Relaxed structures from a DFT study of an adlayer of CH3 on Ir(211)

They can include metastable forms and reference structures, such as a clean host or a free molecule. Learned potentials proposed many of the starting structures, and made any amorphous part.

A slab (C15H45Ir72), relaxed in rev-vdW-DF2 with the first 36 atoms held:
132
Lattice="10.5678 0 0 -2.1136 10.3543 0 0 0 25" pbc="T T F"
Ir 9.511 0.863 6
Ir 7.397 2.589 6
Ir 5.284 4.314 6
Ir 3.17 6.04 6
Ir 1.057 7.766 6
Ir -1.057 9.492 6
Ir 3.523 0 6.788
Ir 1.409 1.726 6.788
Ir -0.705 3.451 6.788
Ir 7.75 5.177 6.788
Ir 5.636 6.903 6.788
Ir 3.523 8.629 6.788
Ir 5.988 0.863 7.575
Ir 3.875 2.589 7.575
Ir 1.761 4.314 7.575
Ir -0.352 6.04 7.575
Ir 8.102 7.766 7.575
Ir 5.988 9.492 7.575
Ir 0 0 8.363
Ir 8.454 1.726 8.363
Ir 6.341 3.451 8.363
Ir 4.227 5.177 8.363
Ir 2.114 6.903 8.363
Ir 0 8.629 8.363
Ir 2.466 0.863 9.151
Ir 0.352 2.589 9.151
Ir 8.806 4.314 9.151
Ir 6.693 6.04 9.151
Ir 4.579 7.766 9.151
Ir 2.466 9.492 9.151
Ir 7.045 0 9.938
Ir 4.932 1.726 9.938
Ir 2.818 3.451 9.938
Ir 0.705 5.177 9.938
Ir -1.409 6.903 9.938
Ir 7.045 8.629 9.938
Ir 9.506 0.852 10.713
Ir 7.397 2.572 10.693
Ir 5.266 4.303 10.7
Ir 3.152 6.028 10.68
Ir 1.042 7.752 10.688
Ir -1.057 9.509 10.681
Ir 1.388 1.711 11.526
Ir 9.843 3.394 11.506
Ir 7.745 5.161 11.477
Ir 5.62 6.921 11.49
Ir 3.508 8.601 11.512
Ir 1.4 10.344 11.497
Ir 8.11 7.792 12.246
Ir 6.013 0.851 12.287
Ir 3.864 2.55 12.288
Ir 1.781 4.311 12.292
Ir -0.342 6.056 12.291
Ir 5.985 9.485 12.288
Ir 2.112 6.862 13.03
Ir -0.026 8.621 12.971
Ir 8.46 10.313 13.048
Ir 4.208 5.16 13.122
Ir 8.486 1.728 13.221
Ir 6.385 3.458 13.227
Ir 8.858 4.364 13.807
Ir 6.752 6.058 13.762
Ir 4.604 7.753 13.84
Ir 2.38 9.41 13.836
Ir 2.426 0.83 13.942
Ir 0.382 2.668 13.933
Ir 4.851 1.594 14.489
Ir 2.819 3.384 14.583
C 5.522 4.747 14.575
Ir 0.684 5.215 14.601
Ir 4.796 10.277 14.677
H 6.136 2.745 14.813
H 7.075 9.186 14.846
C 8.156 9.521 14.953
C 8.16 1.433 15.212
H 8.798 8.657 15.171
H 0.539 8.409 15.549
H 5.348 4.557 15.632
Ir 8.481 6.112 15.65
H 3.592 6.181 15.612
C 1.631 8.518 15.577
H 2.047 7.524 15.653
H 8.337 10.321 15.658
H 8.988 1.021 15.773
H 7.71 2.264 15.77
C 4.265 7.035 15.775
C 2.276 0.553 16.041
C 0.003 2.644 16.035
H 7.128 7.424 16.136
H -0.349 9.961 16.233
H 9.655 3.195 16.277
H 5.154 6.637 16.288
H -0.1 1.609 16.36
H 3.753 7.763 16.399
H 3.258 0.508 16.519
H 5.175 1.123 16.492
H 1.733 1.367 16.511
H 7.193 3.979 16.508
Ir 6.226 8.774 16.549
H 1.908 9.114 16.454
C 6.038 0.391 16.557
H 0.823 3.087 16.6
C 3.434 3.498 16.603
C 1.128 5.618 16.601
H 3.758 4.52 16.849
H 2.203 5.589 16.793
H 0.763 6.614 16.849
H 4.256 2.821 16.873
C 7.646 4.84 17.02
H 3.496 9.856 17.032
H 6.745 0.889 17.233
H 2.575 3.242 17.241
H 0.63 4.881 17.247
H -0.901 7.953 17.261
C 9.097 7.031 17.459
H 8.378 10.09 17.515
H 6.873 5.374 17.596
H 8.416 4.475 17.719
C 7.352 9.894 17.852
H 8.945 0.503 18.004
H -0.836 6.314 17.994
H 8.247 7.275 18.107
H 4.409 7.594 18.196
C 5.315 8.202 18.316
H 7.415 9.39 18.827
H 6.539 2.829 18.914
H 6.048 7.603 18.885
H 5.071 9.091 18.92
H 5.103 1.87 19.399
H 5.039 3.659 19.428
C 5.678 2.783 19.594
H 6.034 2.778 20.631

A slab (C16H48Ir72), relaxed in rev-vdW-DF2 with the first 36 atoms held:
136
Lattice="10.5678 0 0 -2.1136 10.3543 0 0 0 25" pbc="T T F"
Ir 9.511 0.863 6
Ir 7.397 2.589 6
Ir 5.284 4.314 6
Ir 3.17 6.04 6
Ir 1.057 7.766 6
Ir -1.057 9.492 6
Ir 3.523 0 6.788
Ir 1.409 1.726 6.788
Ir -0.705 3.451 6.788
Ir 7.75 5.177 6.788
Ir 5.636 6.903 6.788
Ir 3.523 8.629 6.788
Ir 5.988 0.863 7.575
Ir 3.875 2.589 7.575
Ir 1.761 4.314 7.575
Ir -0.352 6.04 7.575
Ir 8.102 7.766 7.575
Ir 5.988 9.492 7.575
Ir 0 0 8.363
Ir 8.454 1.726 8.363
Ir 6.341 3.451 8.363
Ir 4.227 5.177 8.363
Ir 2.114 6.903 8.363
Ir 0 8.629 8.363
Ir 2.466 0.863 9.151
Ir 0.352 2.589 9.151
Ir 8.806 4.314 9.151
Ir 6.693 6.04 9.151
Ir 4.579 7.766 9.151
Ir 2.466 9.492 9.151
Ir 7.045 0 9.938
Ir 4.932 1.726 9.938
Ir 2.818 3.451 9.938
Ir 0.705 5.177 9.938
Ir -1.409 6.903 9.938
Ir 7.045 8.629 9.938
Ir 9.509 0.858 10.674
Ir 7.371 2.591 10.674
Ir 5.287 4.299 10.696
Ir 3.168 6.035 10.674
Ir 1.03 7.768 10.673
Ir -1.053 9.476 10.696
Ir 1.408 1.704 11.471
Ir 9.846 3.474 11.483
Ir 7.766 5.168 11.52
Ir 5.635 6.881 11.471
Ir 3.505 8.651 11.483
Ir 1.425 10.345 11.52
Ir 5.981 0.867 12.31
Ir 3.886 2.598 12.338
Ir 1.766 4.277 12.267
Ir -0.359 6.044 12.31
Ir 8.113 7.775 12.339
Ir 5.993 9.454 12.268
Ir 8.437 1.748 13.048
Ir 6.358 3.492 13.027
Ir 2.096 6.926 13.048
Ir 0.017 8.668 13.026
Ir 4.156 5.082 13.167
Ir 8.384 10.26 13.166
H 7.109 0.853 13.738
H 0.768 6.032 13.739
Ir 2.423 0.841 13.842
Ir 0.325 2.525 13.755
Ir 6.65 6.02 13.843
Ir 4.552 7.702 13.755
Ir 8.851 4.353 13.925
Ir 2.509 9.53 13.925
C 9.621 1.132 14.499
C 3.28 6.309 14.499
Ir 2.779 3.355 14.708
Ir 7.007 8.532 14.709
H 6.25 3.466 14.985
H -0.087 8.637 14.991
Ir 4.57 1.457 15.2
Ir 8.797 6.634 15.203
H 7.112 1.934 15.385
H 0.773 7.105 15.391
H 9.377 0.947 15.541
H 0.4 2.48 15.468
H 3.035 6.125 15.542
H 4.626 7.659 15.469
C 6.218 2.514 15.614
C -0.12 7.687 15.62
H 0.787 0.126 15.756
C 1.795 0.514 15.829
H 5.013 5.308 15.759
C 6.022 5.695 15.831
C 8.806 3.751 15.923
C 2.465 8.929 15.922
Ir 0.489 4.107 15.968
Ir 4.716 9.286 15.966
H 8.785 2.676 16.094
H 2.445 7.854 16.094
H 1.772 1.442 16.398
H 7.928 4.185 16.414
H 6.625 4.981 16.391
H 6.001 6.623 16.399
H 1.588 9.362 16.415
H 0.285 10.155 16.39
H 6.285 2.898 16.647
C 3.467 3.972 16.611
C 7.695 9.148 16.612
H 4.535 3.775 16.694
H 9.498 4.279 16.748
H -0.053 8.067 16.654
H -1.805 8.951 16.696
H 3.158 9.459 16.745
H 3.309 5.037 16.788
H 7.538 10.213 16.788
H 8.028 1.132 16.983
H 1.686 6.305 16.991
C 4.332 1.344 17.272
C 8.559 6.519 17.275
C 7.441 0.327 17.45
H 2.969 3.433 17.419
H 7.197 8.61 17.42
H 3.282 1.514 17.525
C 1.1 5.499 17.455
H 7.508 6.692 17.528
H -0.128 2.032 17.553
H 4.098 7.215 17.555
H 4.605 0.363 17.678
C 0.432 2.959 17.741
H 8.83 5.537 17.68
C 4.658 8.142 17.742
H 4.936 2.095 17.8
H -1.404 7.269 17.804
H 6.59 0.785 17.965
H 0.248 5.955 17.971
H 1.447 2.709 18.073
H 5.673 7.894 18.076
H 1.733 5.022 18.214
H 5.961 10.207 18.21
H -0.065 3.519 18.546
H 4.161 8.704 18.545

A slab (C16H48Ir72), relaxed in rev-vdW-DF2 with the first 36 atoms held:
136
Lattice="10.5678 0 0 -2.1136 10.3543 0 0 0 25" pbc="T T F"
Ir 9.511 0.863 6
Ir 7.397 2.589 6
Ir 5.284 4.314 6
Ir 3.17 6.04 6
Ir 1.057 7.766 6
Ir -1.057 9.492 6
Ir 3.523 0 6.788
Ir 1.409 1.726 6.788
Ir -0.705 3.451 6.788
Ir 7.75 5.177 6.788
Ir 5.636 6.903 6.788
Ir 3.523 8.629 6.788
Ir 5.988 0.863 7.575
Ir 3.875 2.589 7.575
Ir 1.761 4.314 7.575
Ir -0.352 6.04 7.575
Ir 8.102 7.766 7.575
Ir 5.988 9.492 7.575
Ir 0 0 8.363
Ir 8.454 1.726 8.363
Ir 6.341 3.451 8.363
Ir 4.227 5.177 8.363
Ir 2.114 6.903 8.363
Ir 0 8.629 8.363
Ir 2.466 0.863 9.151
Ir 0.352 2.589 9.151
Ir 8.806 4.314 9.151
Ir 6.693 6.04 9.151
Ir 4.579 7.766 9.151
Ir 2.466 9.492 9.151
Ir 7.045 0 9.938
Ir 4.932 1.726 9.938
Ir 2.818 3.451 9.938
Ir 0.705 5.177 9.938
Ir -1.409 6.903 9.938
Ir 7.045 8.629 9.938
Ir 9.507 0.835 10.678
Ir 7.387 2.577 10.713
Ir 5.285 4.297 10.688
Ir 3.168 6.013 10.671
Ir 1.052 7.76 10.702
Ir -1.043 9.475 10.682
Ir 3.528 0.019 11.514
Ir 1.395 1.691 11.503
Ir 9.855 3.467 11.51
Ir 7.762 5.168 11.548
Ir 5.62 6.877 11.51
Ir 3.516 8.649 11.498
Ir 1.733 4.304 12.233
Ir 5.974 0.87 12.323
Ir -0.356 6.045 12.282
Ir 8.13 7.752 12.342
Ir 5.978 9.479 12.251
Ir 3.858 2.614 12.354
Ir 8.479 1.731 12.983
Ir 6.306 3.427 13.027
Ir 2.119 6.941 13.012
Ir 0.021 8.645 13.004
Ir 4.213 5.189 13.086
Ir 8.44 10.34 13.082
Ir 0.37 2.632 13.792
Ir 6.658 6.019 13.809
Ir 4.581 7.848 13.813
Ir 2.421 0.876 13.872
Ir 2.471 9.51 13.87
Ir 8.769 4.243 13.955
H 8.341 0.613 14.645
C 2.991 5.686 14.631
H 1.894 6.182 14.637
C 9.427 0.313 14.725
Ir 4.766 1.758 14.703
Ir 2.709 3.626 14.713
Ir 7.088 8.601 14.738
H -0.413 8.23 14.876
H 7.19 1.793 14.951
H 5.412 8.714 15.238
H 1.384 4.474 15.366
H 6.702 0.18 15.575
H 9.887 0.831 15.57
C 6.525 1.258 15.626
H 3.395 6.133 15.584
H 0.444 6.832 15.63
H 5.916 4.268 15.675
C 6.153 5.34 15.724
Ir 8.459 6.411 15.682
C -0.435 7.476 15.734
C 1.807 0.343 15.811
C 8.556 3.364 15.849
H 1.628 8.041 15.818
C 2.405 8.802 15.782
H -1.17 10.04 15.754
H 8.488 2.281 15.892
Ir -0.092 3.791 16.111
H 5.282 5.923 16.068
H -0.847 5.348 16.225
H 0.5 10.17 16.322
H 1.539 1.249 16.362
H 7.801 3.801 16.505
Ir 4.129 7.838 16.539
H 2.18 9.57 16.523
H 6.664 1.635 16.645
H 6.876 5.461 16.566
H -0.347 8.098 16.641
C 3.208 4.052 16.724
C 4.41 1.563 16.795
H 4.296 4.095 16.779
C 7.262 9.072 16.825
H 3.344 1.582 17.007
H 2.796 5.016 17.011
H 6.757 10.027 17.009
H 8.321 9.168 17.097
H 4.832 0.636 17.182
H 9.923 1.45 17.3
H 4.911 2.378 17.332
H 2.821 3.29 17.402
H 2.863 7.46 17.365
H 6.796 8.33 17.471
H 4.635 10.24 17.535
H 0.961 5.8 17.598
C -0.25 2.395 17.692
C 8.438 6.369 17.788
C 0.599 4.795 17.87
C 4.364 9.298 18.012
H 0.729 2.21 18.154
H 8.391 5.333 18.152
H 4.284 5.666 18.173
H -1.233 6.851 18.198
H 7.558 6.907 18.154
C 4.562 6.718 18.279
H 5.658 6.813 18.343
H 1.389 4.245 18.388
H 9.626 2.765 18.463
H -0.247 4.892 18.558
H 3.417 9.416 18.561
H 5.149 9.021 18.727
H 4.13 7.117 19.204

A slab (C16H48Ir72), relaxed in rev-vdW-DF2 with the first 36 atoms held:
136
Lattice="10.5678 0 0 -2.1136 10.3543 0 0 0 25" pbc="T T F"
Ir 9.511 0.863 6
Ir 7.397 2.589 6
Ir 5.284 4.314 6
Ir 3.17 6.04 6
Ir 1.057 7.766 6
Ir -1.057 9.492 6
Ir 3.523 0 6.788
Ir 1.409 1.726 6.788
Ir -0.705 3.451 6.788
Ir 7.75 5.177 6.788
Ir 5.636 6.903 6.788
Ir 3.523 8.629 6.788
Ir 5.988 0.863 7.575
Ir 3.875 2.589 7.575
Ir 1.761 4.314 7.575
Ir -0.352 6.04 7.575
Ir 8.102 7.766 7.575
Ir 5.988 9.492 7.575
Ir 0 0 8.363
Ir 8.454 1.726 8.363
Ir 6.341 3.451 8.363
Ir 4.227 5.177 8.363
Ir 2.114 6.903 8.363
Ir 0 8.629 8.363
Ir 2.466 0.863 9.151
Ir 0.352 2.589 9.151
Ir 8.806 4.314 9.151
Ir 6.693 6.04 9.151
Ir 4.579 7.766 9.151
Ir 2.466 9.492 9.151
Ir 7.045 0 9.938
Ir 4.932 1.726 9.938
Ir 2.818 3.451 9.938
Ir 0.705 5.177 9.938
Ir -1.409 6.903 9.938
Ir 7.045 8.629 9.938
Ir 9.515 0.864 10.672
Ir 7.378 2.595 10.682
Ir 5.286 4.297 10.689
Ir 3.169 6.043 10.683
Ir 1.037 7.759 10.706
Ir -1.063 9.47 10.695
Ir 1.405 1.703 11.466
Ir 9.848 3.473 11.454
Ir 7.747 5.183 11.507
Ir 5.636 6.875 11.487
Ir 3.482 8.642 11.485
Ir 1.393 10.337 11.526
Ir 5.987 9.482 12.238
Ir 5.963 0.868 12.275
Ir 3.885 2.596 12.339
Ir 1.767 4.301 12.267
Ir -0.37 6.035 12.274
Ir 8.094 7.792 12.344
Ir 6.361 3.508 13.02
Ir 8.384 1.699 13.079
Ir 4.2 5.102 13.142
Ir 0.008 8.65 13.079
Ir 2.028 6.851 13.175
Ir 8.395 10.299 13.15
Ir 0.318 2.584 13.728
Ir 8.827 4.297 13.848
Ir 4.551 7.758 13.75
Ir 2.395 0.874 13.859
Ir 6.7 6.071 13.903
Ir 2.487 9.532 13.888
H 7.426 0.918 14.12
C 9.676 1.19 14.506
H 1.252 6.245 14.54
C 3.418 6.323 14.512
Ir 2.789 3.385 14.684
Ir 6.856 8.73 14.711
H 5.845 3.501 14.928
Ir 9.077 6.566 15.018
C -0.316 8.166 15.027
Ir 4.471 1.345 15.311
H 6.912 2.065 15.348
H 0.325 3.022 15.351
Ir 0.57 4.748 15.543
H 7.926 7.688 15.538
H 0.591 7.822 15.507
H 4.629 7.836 15.457
H 9.439 1.036 15.554
C 5.984 2.576 15.582
H 3.264 6.117 15.562
H -0.765 8.985 15.576
H 0.69 0.411 15.824
C 8.478 3.753 15.847
C 1.72 0.743 15.878
H 7.413 3.844 15.941
H 5.096 5.403 15.927
C 6.091 5.837 15.921
C 2.321 8.982 15.896
Ir 4.543 9.487 15.917
H 8.78 2.724 16.025
H 2.362 7.905 16.026
H 1.395 9.358 16.348
H 1.727 1.709 16.389
H 6.048 6.806 16.421
H 2.276 0.036 16.5
H 6.766 5.209 16.5
H 6.038 2.978 16.607
C 3.437 3.945 16.61
H 8.898 4.378 16.625
H 4.51 3.84 16.738
H 8.626 9.184 16.704
C 7.544 9.315 16.651
H 3.175 4.973 16.838
H 2.977 9.484 16.751
H 7.906 1.301 16.934
H 2.281 6.394 16.927
H 7.326 10.351 16.904
C 1.24 6.087 17.068
C 8.916 6.662 17.131
H 0.653 7.004 17.128
H -0.075 2.625 17.184
C 7.304 0.511 17.402
C 4.234 1.313 17.395
H 2.955 3.323 17.366
C 0.344 3.626 17.351
H 7.862 6.659 17.428
H 7.117 8.682 17.434
H 4.041 7.376 17.512
H -1.19 7.585 17.509
H 3.186 1.499 17.649
H -1.15 5.825 17.619
C 4.554 8.328 17.701
H 4.505 0.346 17.839
H 1.313 3.529 17.847
H 6.462 0.98 17.918
H 4.843 2.087 17.884
H -0.329 4.164 18.03
H 5.579 8.128 18.029
H 1.201 5.611 18.056
H 7.918 0.019 18.165
H 4.032 8.863 18.506
